Relaxed structures from a DFT study of Sb on Ge's site at the Lomer edge dislocation in Ge (Fd-3m)

They can include metastable forms and reference structures, such as a clean host or a free molecule. Learned potentials proposed many of the starting structures, and made any amorphous part.

The defect in the dipole's cell (Ge559Sb, charge +1), relaxed in r2SCAN:
560
Lattice="19.962 -20.1924 -2.0262 19.9653 20.1924 1.9898 0 0 16.0607" pbc="T T T"
Ge 20.052 -18.037 -0.017
Ge 22.156 -16.591 -0.021
Ge 18.177 -16.55 -0.016
Ge 20.491 -12.271 -0.018
Ge 24.501 -12.272 -0.024
Ge 16.588 -12.21 -0.012
Ge 12.67 -12.062 0.007
Ge 10.644 -10.755 -0.008
Ge 18.562 -10.792 -0.016
Ge 22.5 -10.821 -0.022
Ge 26.569 -10.849 -0.025
Ge 14.675 -10.749 -0.007
Ge 8.646 -6.769 -0.007
Ge 12.642 -6.767 -0.011
Ge 16.518 -6.605 -0.014
Ge 20.391 -6.492 -0.02
Ge 24.424 -6.455 -0.024
Ge 28.556 -6.311 -0.027
Ge 32.662 -6.312 -0.029
Ge 10.643 -5.472 -0.01
Ge 6.781 -5.262 -0.008
Ge 14.507 -5.262 -0.012
Ge 18.354 -5.055 -0.018
Ge 22.332 -5.036 -0.021
Ge 26.397 -4.961 -0.025
Ge 34.819 -4.962 -0.031
Ge 30.608 -4.782 -0.027
Ge 9.399 -1.31 -0.01
Ge 11.89 -1.311 -0.011
Ge 5.638 -0.822 -0.004
Ge 15.649 -0.821 -0.016
Ge 1.609 -0.748 -0.002
Ge 19.681 -0.748 -0.018
Ge 23.717 -0.699 -0.02
Ge 37.501 -0.698 -0.035
Ge 27.813 -0.577 -0.018
Ge 33.406 -0.577 -0.025
Ge 19.687 -19.445 1.99
Ge 22.336 -15.158 1.987
Ge 18.358 -15.132 1.991
Ge 20.396 -13.699 1.988
Ge 24.425 -13.739 1.984
Ge 16.521 -13.582 1.995
Ge 10.644 -9.419 2
Ge 14.666 -9.413 2
Ge 18.559 -9.398 1.992
Ge 22.499 -9.37 1.986
Ge 26.569 -9.345 1.982
Ge 30.608 -9.337 1.979
Ge 8.629 -8.098 2
Ge 12.658 -8.097 1.996
Ge 16.592 -7.972 1.995
Ge 20.488 -7.919 1.989
Ge 24.5 -7.921 1.984
Ge 28.582 -7.83 1.981
Ge 10.644 -4.171 1.997
Ge 6.87 -3.902 1.999
Ge 14.419 -3.902 1.996
Ge 18.169 -3.638 1.989
Ge 22.15 -3.603 1.987
Ge 26.262 -3.503 1.985
Ge 34.957 -3.503 1.978
Ge 30.609 -3.247 1.98
Ge 8.872 -2.596 1.998
Ge 12.417 -2.598 1.997
Ge 5.192 -2.218 2.003
Ge 16.096 -2.216 1.992
Ge 20.046 -2.154 1.99
Ge 24.065 -2.115 1.988
Ge 37.151 -2.114 1.973
Ge 28.234 -1.984 1.991
Ge 32.982 -1.984 1.984
Ge 8.276 1.971 2.001
Ge 13.014 1.971 1.994
Ge 4.108 2.111 2.005
Ge 17.182 2.112 1.99
Ge 21.201 2.155 1.988
Ge 25.147 2.216 1.987
Ge 36.072 2.217 1.977
Ge 28.825 2.597 1.987
Ge 32.393 2.594 1.987
Ge 10.643 3.24 1.998
Ge 6.304 3.496 2.001
Ge 14.983 3.495 1.994
Ge 19.096 3.602 1.99
Ge 23.076 3.642 1.989
Ge 26.824 3.901 1.99
Ge 34.393 3.901 1.986
Ge 30.61 4.154 2.028
Ge 8.62 7.826 1.999
Ge 12.671 7.826 1.997
Ge 16.752 7.92 1.993
Ge 20.763 7.921 1.989
Ge 24.665 7.982 1.985
Ge 28.585 8.129 2
Ge 10.645 9.334 1.998
Ge 14.683 9.343 1.995
Ge 18.753 9.37 1.992
Ge 22.691 9.401 1.985
Ge 26.578 9.442 1.989
Ge 24.736 13.587 1.983
Ge 16.832 13.737 1.993
Ge 20.862 13.7 1.989
Ge 22.899 15.136 1.986
Ge 18.921 15.157 1.99
Ge 20.051 -18.037 3.997
Ge 18.174 -16.551 3.997
Ge 22.155 -16.591 3.994
Ge 20.49 -12.271 3.996
Ge 24.5 -12.272 3.991
Ge 16.588 -12.209 4.001
Ge 12.66 -12.078 4.003
Ge 10.644 -10.759 4.005
Ge 14.666 -10.759 4.001
Ge 18.561 -10.792 3.999
Ge 22.499 -10.822 3.993
Ge 26.569 -10.849 3.99
Ge 8.646 -6.768 4.007
Ge 12.641 -6.766 4.003
Ge 16.521 -6.601 4.001
Ge 20.392 -6.492 3.996
Ge 24.423 -6.456 3.992
Ge 28.556 -6.311 3.989
Ge 32.661 -6.311 3.986
Ge 10.643 -5.47 4.005
Ge 6.781 -5.262 4.007
Ge 14.507 -5.262 4.003
Ge 18.356 -5.053 3.998
Ge 22.333 -5.036 3.995
Ge 26.396 -4.963 3.992
Ge 34.82 -4.963 3.985
Ge 30.608 -4.781 3.988
Ge 9.399 -1.31 4.005
Ge 11.89 -1.31 4.005
Ge 5.638 -0.822 4.011
Ge 15.65 -0.82 3.999
Ge 1.608 -0.747 4.013
Ge 19.682 -0.747 3.998
Ge 23.72 -0.697 3.995
Ge 37.498 -0.696 3.98
Ge 27.823 -0.561 3.993
Ge 33.395 -0.561 3.985
Ge 7.865 0.556 4.009
Ge 13.422 0.557 4.002
Ge 3.762 0.694 4.013
Ge 17.526 0.696 3.998
Ge 21.565 0.747 3.995
Ge 25.596 0.819 3.995
Ge 35.623 0.82 3.983
Ge 29.362 1.302 3.991
Ge 31.856 1.301 3.991
Ge 10.645 4.775 4.005
Ge 6.436 4.957 4.009
Ge 14.854 4.957 4.002
Ge 18.917 5.035 3.998
Ge 22.895 5.059 3.995
Ge 26.743 5.269 3.994
Ge 34.475 5.269 3.989
Ge 30.61 5.489 4.007
Ge 8.593 6.307 4.007
Ge 12.695 6.307 4.004
Ge 16.825 6.453 4.001
Ge 20.857 6.494 3.997
Ge 24.73 6.611 3.992
Ge 28.605 6.777 3.993
Ge 32.613 6.778 3.989
Ge 14.685 10.847 4.003
Ge 18.755 10.822 3.999
Ge 22.694 10.796 3.993
Ge 26.587 10.778 3.996
Ge 24.662 12.22 3.993
Ge 16.753 12.27 4.001
Ge 20.764 12.273 3.995
Ge 12.671 12.363 4.004
Ge 19.105 16.59 3.998
Ge 23.085 16.553 3.994
Ge 21.208 18.038 3.995
Ge 19.687 -19.445 6.005
Ge 22.336 -15.158 6.002
Ge 18.358 -15.132 6.004
Ge 20.396 -13.699 6.003
Ge 24.425 -13.739 5.999
Ge 16.521 -13.581 6.008
Ge 10.644 -9.419 6.01
Ge 14.667 -9.412 6.003
Ge 18.559 -9.398 6.007
Ge 22.498 -9.37 6
Ge 26.569 -9.346 5.997
Ge 30.608 -9.337 5.994
Ge 8.629 -8.098 6.013
Ge 12.658 -8.097 6.01
Ge 16.592 -7.972 6.006
Ge 20.488 -7.919 6.004
Ge 24.499 -7.923 5.999
Ge 28.582 -7.83 5.996
Ge 10.644 -4.171 6.013
Ge 6.87 -3.902 6.014
Ge 14.419 -3.901 6.011
Ge 18.17 -3.638 6.006
Ge 22.15 -3.602 6.002
Ge 26.264 -3.499 5.997
Ge 34.954 -3.499 5.991
Ge 30.61 -3.243 5.994
Ge 8.872 -2.596 6.013
Ge 12.416 -2.598 6.012
Ge 5.192 -2.218 6.018
Ge 16.096 -2.216 6.007
Ge 20.046 -2.154 6.005
Ge 24.066 -2.115 6.002
Ge 37.15 -2.114 5.987
Ge 28.236 -1.977 5.998
Ge 32.981 -1.977 5.991
Ge 8.275 1.971 6.016
Ge 13.014 1.971 6.009
Ge 4.107 2.112 6.02
Ge 17.183 2.112 6.005
Ge 21.202 2.155 6.002
Ge 25.15 2.218 6
Ge 36.068 2.219 5.989
Ge 28.834 2.6 5.994
Ge 32.384 2.598 5.994
Ge 10.643 3.24 6.013
Ge 6.304 3.496 6.016
Ge 14.984 3.495 6.01
Ge 19.097 3.601 6.005
Ge 23.078 3.641 6.002
Ge 26.829 3.901 5.997
Ge 34.388 3.901 5.993
Ge 30.61 4.169 5.994
Ge 8.62 7.826 6.014
Ge 12.671 7.826 6.011
Ge 16.753 7.92 6.008
Ge 20.764 7.921 6.003
Ge 24.665 7.983 5.998
Ge 28.594 8.113 5.997
Ge 10.645 9.334 6.013
Ge 14.683 9.343 6.01
Ge 18.753 9.369 6.006
Ge 22.692 9.401 6
Ge 26.587 9.431 5.998
Ge 24.734 13.591 5.998
Ge 16.832 13.736 6.009
Ge 20.862 13.7 6.004
Ge 22.897 15.138 6.002
Ge 18.92 15.157 6.005
Ge 20.052 -18.037 8.012
Ge 22.155 -16.591 8.009
Ge 18.177 -16.55 8.011
Ge 20.49 -12.271 8.011
Ge 24.501 -12.272 8.006
Ge 16.588 -12.21 8.014
Ge 12.67 -12.062 7.999
Ge 10.644 -10.755 8.018
Ge 18.562 -10.792 8.014
Ge 22.499 -10.821 8.008
Ge 26.569 -10.849 8.005
Ge 14.676 -10.748 8.009
Ge 8.646 -6.769 8.021
Ge 12.642 -6.767 8.017
Ge 16.518 -6.605 8.016
Ge 20.391 -6.492 8.011
Ge 24.423 -6.456 8.006
Ge 28.556 -6.311 8.003
Ge 32.661 -6.311 8
Ge 10.643 -5.472 8.02
Ge 6.782 -5.262 8.022
Ge 14.507 -5.262 8.018
Ge 18.354 -5.055 8.013
Ge 22.332 -5.036 8.01
Ge 26.396 -4.963 8.004
Ge 34.82 -4.963 7.997
Ge 30.608 -4.781 8
Ge 9.399 -1.31 8.021
Ge 11.89 -1.31 8.02
Ge 5.638 -0.821 8.026
Ge 15.65 -0.82 8.014
Ge 1.608 -0.747 8.028
Ge 19.682 -0.747 8.013
Ge 23.72 -0.697 8.009
Ge 37.498 -0.696 7.994
Ge 27.823 -0.561 8.004
Ge 33.396 -0.56 7.997
Ge 7.865 0.556 8.024
Ge 13.422 0.557 8.017
Ge 3.762 0.694 8.028
Ge 17.526 0.695 8.013
Ge 21.565 0.747 8.009
Ge 25.596 0.819 8.006
Ge 35.623 0.82 7.995
Ge 29.362 1.302 7.997
Ge 31.856 1.302 7.997
Ge 10.645 4.775 8.021
Ge 6.436 4.958 8.024
Ge 14.854 4.957 8.017
Ge 18.917 5.035 8.012
Ge 22.895 5.059 8.008
Ge 26.743 5.269 8
Ge 34.475 5.269 7.996
Ge 30.61 5.489 7.982
Ge 8.593 6.307 8.022
Ge 12.695 6.307 8.019
Ge 16.826 6.453 8.016
Ge 20.857 6.494 8.011
Ge 24.73 6.611 8.005
Ge 28.605 6.776 8
Ge 32.613 6.778 7.996
Ge 14.685 10.847 8.018
Ge 18.756 10.821 8.014
Ge 22.694 10.796 8.007
Ge 26.587 10.778 8
Ge 24.662 12.22 8.004
Ge 16.754 12.269 8.016
Ge 20.764 12.273 8.011
Ge 12.671 12.362 8.019
Ge 19.104 16.591 8.013
Ge 23.085 16.553 8.01
Ge 21.207 18.038 8.011
Ge 19.688 -19.445 10.019
Ge 22.336 -15.158 10.017
Ge 18.36 -15.132 10.019
Ge 20.397 -13.697 10.018
Ge 24.426 -13.738 10.014
Ge 16.522 -13.581 10.024
Ge 10.644 -9.418 10.024
Ge 14.663 -9.418 10.023
Ge 18.559 -9.398 10.022
Ge 22.498 -9.37 10.016
Ge 26.569 -9.345 10.012
Ge 30.608 -9.337 10.009
Ge 8.629 -8.098 10.029
Ge 12.658 -8.097 10.025
Ge 16.589 -7.975 10.024
Ge 20.487 -7.919 10.019
Ge 24.499 -7.921 10.014
Ge 28.582 -7.83 10.011
Ge 10.644 -4.171 10.028
Ge 6.87 -3.902 10.029
Ge 14.419 -3.902 10.026
Ge 18.169 -3.639 10.02
Ge 22.15 -3.602 10.017
Ge 26.262 -3.502 10.011
Ge 34.957 -3.503 10.004
Ge 30.609 -3.247 10.009
Ge 8.872 -2.597 10.028
Ge 12.416 -2.598 10.027
Ge 5.193 -2.218 10.033
Ge 16.096 -2.217 10.022
Ge 20.046 -2.154 10.02
Ge 24.065 -2.115 10.016
Ge 37.151 -2.114 10.001
Ge 28.234 -1.983 10.006
Ge 32.982 -1.984 9.998
Ge 8.276 1.971 10.031
Ge 13.014 1.971 10.024
Ge 4.108 2.112 10.035
Ge 17.182 2.112 10.02
Ge 21.201 2.155 10.017
Ge 25.147 2.216 10.012
Ge 36.072 2.217 10.002
Ge 28.826 2.597 10
Ge 32.393 2.594 10.001
Ge 10.643 3.24 10.028
Ge 6.304 3.496 10.031
Ge 14.983 3.496 10.025
Ge 19.096 3.602 10.02
Ge 23.076 3.642 10.016
Ge 26.824 3.901 10.003
Ge 34.393 3.902 9.999
Ge 30.61 4.154 9.961
Ge 8.62 7.826 10.029
Ge 12.671 7.826 10.027
Ge 16.753 7.92 10.023
Ge 20.764 7.921 10.018
Ge 24.664 7.982 10.012
Ge 28.584 8.129 9.993
Ge 10.645 9.334 10.028
Ge 14.683 9.343 10.025
Ge 18.753 9.37 10.022
Ge 22.691 9.401 10.015
Ge 26.577 9.442 10.006
Ge 24.736 13.587 10.013
Ge 16.832 13.736 10.023
Ge 20.862 13.7 10.019
Ge 22.899 15.136 10.017
Ge 18.921 15.157 10.02
Ge 30.609 5.596 11.859
Ge 20.057 -18.039 12.027
Ge 22.158 -16.591 12.024
Ge 18.187 -16.546 12.028
Ge 20.49 -12.271 12.027
Ge 24.5 -12.272 12.022
Ge 16.587 -12.211 12.031
Ge 12.656 -12.07 12.033
Ge 14.668 -10.757 12.032
Ge 18.561 -10.792 12.03
Ge 22.499 -10.821 12.023
Ge 26.569 -10.849 12.02
Ge 10.644 -10.748 12.035
Ge 8.646 -6.769 12.037
Ge 12.642 -6.767 12.033
Ge 16.518 -6.605 12.031
Ge 20.391 -6.492 12.026
Ge 24.423 -6.455 12.022
Ge 28.556 -6.311 12.018
Ge 32.662 -6.312 12.016
Ge 10.643 -5.472 12.035
Ge 6.782 -5.262 12.037
Ge 14.507 -5.262 12.033
Ge 18.354 -5.055 12.028
Ge 22.332 -5.036 12.025
Ge 26.396 -4.962 12.02
Ge 34.819 -4.962 12.013
Ge 30.608 -4.782 12.016
Ge 9.399 -1.31 12.036
Ge 11.89 -1.311 12.035
Ge 5.638 -0.822 12.041
Ge 15.65 -0.821 12.03
Ge 1.609 -0.748 12.043
Ge 19.681 -0.748 12.028
Ge 23.718 -0.699 12.024
Ge 37.501 -0.698 12.009
Ge 27.813 -0.577 12.015
Ge 33.406 -0.577 12.008
Ge 7.866 0.556 12.039
Ge 13.422 0.556 12.032
Ge 3.763 0.694 12.043
Ge 17.525 0.696 12.028
Ge 21.563 0.748 12.024
Ge 25.591 0.82 12.021
Ge 35.628 0.822 12.009
Ge 29.361 1.28 11.989
Ge 31.856 1.279 11.99
Ge 10.645 4.775 12.036
Ge 6.436 4.958 12.039
Ge 14.853 4.957 12.032
Ge 18.916 5.035 12.027
Ge 22.893 5.059 12.022
Ge 26.739 5.26 12.011
Ge 34.478 5.26 12.007
Ge 8.593 6.308 12.037
Ge 12.695 6.307 12.034
Ge 16.825 6.453 12.031
Ge 20.855 6.495 12.026
Ge 24.728 6.611 12.021
Ge 28.567 6.81 12.007
Ge 32.649 6.811 12.002
Ge 14.685 10.847 12.033
Ge 18.756 10.822 12.029
Ge 22.695 10.795 12.023
Ge 26.59 10.773 12.019
Ge 24.664 12.217 12.022
Ge 16.753 12.27 12.031
Ge 20.764 12.273 12.026
Ge 12.671 12.363 12.034
Ge 19.105 16.59 12.028
Ge 23.085 16.553 12.025
Ge 21.208 18.038 12.025
Ge 19.688 -19.444 14.036
Ge 22.337 -15.158 14.033
Ge 18.36 -15.132 14.038
Ge 20.397 -13.697 14.034
Ge 24.426 -13.738 14.029
Ge 16.523 -13.581 14.039
Ge 10.644 -9.418 14.047
Ge 14.663 -9.418 14.04
Ge 18.559 -9.398 14.037
Ge 22.498 -9.37 14.031
Ge 26.569 -9.345 14.028
Ge 30.608 -9.337 14.025
Ge 8.629 -8.098 14.045
Ge 12.658 -8.097 14.042
Ge 16.589 -7.975 14.038
Ge 20.488 -7.919 14.034
Ge 24.499 -7.921 14.029
Ge 28.582 -7.83 14.026
Ge 10.644 -4.171 14.043
Ge 6.871 -3.902 14.045
Ge 14.419 -3.902 14.041
Ge 18.169 -3.639 14.035
Ge 22.15 -3.602 14.032
Ge 26.263 -3.5 14.028
Ge 34.956 -3.501 14.022
Ge 30.609 -3.248 14.025
Ge 8.872 -2.597 14.043
Ge 12.416 -2.599 14.042
Ge 5.193 -2.218 14.048
Ge 16.096 -2.217 14.037
Ge 20.045 -2.154 14.035
Ge 24.065 -2.114 14.032
Ge 37.151 -2.114 14.017
Ge 28.237 -1.981 14.029
Ge 32.98 -1.982 14.022
Ge 8.276 1.971 14.046
Ge 13.013 1.971 14.04
Ge 17.18 2.112 14.036
Ge 21.196 2.153 14.032
Ge 25.131 2.213 14.031
Ge 36.088 2.214 14.02
Ge 28.737 2.485 14.025
Ge 32.481 2.482 14.024
Ge 10.643 3.24 14.043
Ge 6.306 3.496 14.046
Ge 14.982 3.496 14.04
Ge 19.093 3.602 14.036
Ge 23.066 3.645 14.033
Ge 26.803 3.908 14.027
Ge 34.414 3.907 14.023
Sb 30.61 4.213 14.023
Ge 8.62 7.826 14.045
Ge 12.671 7.826 14.042
Ge 16.753 7.92 14.038
Ge 20.764 7.921 14.034
Ge 24.665 7.982 14.029
Ge 28.598 8.122 14.027
Ge 10.645 9.334 14.043
Ge 14.683 9.343 14.04
Ge 18.753 9.37 14.037
Ge 22.692 9.401 14.03
Ge 26.584 9.434 14.028
Ge 24.736 13.587 14.029
Ge 16.832 13.737 14.039
Ge 20.862 13.7 14.034
Ge 22.899 15.136 14.032
Ge 18.921 15.157 14.035
Ge 4.11 2.111 14.05
Ge 13.422 0.556 16.047
Ge 17.525 0.696 16.043
Ge 21.563 0.748 16.041
Ge 25.591 0.82 16.041
Ge 35.628 0.821 16.03
Ge 14.853 4.957 16.047
Ge 18.916 5.035 16.043
Ge 22.893 5.059 16.042
Ge 26.739 5.261 16.044
Ge 34.478 5.261 16.039
Ge 12.695 6.307 16.05
Ge 16.825 6.453 16.046
Ge 20.855 6.495 16.043
Ge 24.728 6.611 16.036
Ge 28.569 6.809 16.047
Ge 32.649 6.81 16.044
Ge 14.685 10.847 16.048
Ge 18.756 10.822 16.045
Ge 22.695 10.795 16.038
Ge 26.59 10.773 16.037
Ge 24.664 12.217 16.036
Ge 16.754 12.27 16.046
Ge 20.764 12.273 16.041
Ge 12.671 12.363 16.05
Ge 19.105 16.59 16.044
Ge 23.086 16.552 16.04
Ge 21.208 18.038 16.04
Ge 7.866 0.556 16.054
Ge 3.763 0.694 16.058
Ge 29.361 1.28 16.059
Ge 31.856 1.279 16.059
Ge 10.645 4.775 16.051
Ge 6.437 4.958 16.055
Ge 8.594 6.308 16.052
Ge 30.61 5.594 16.189
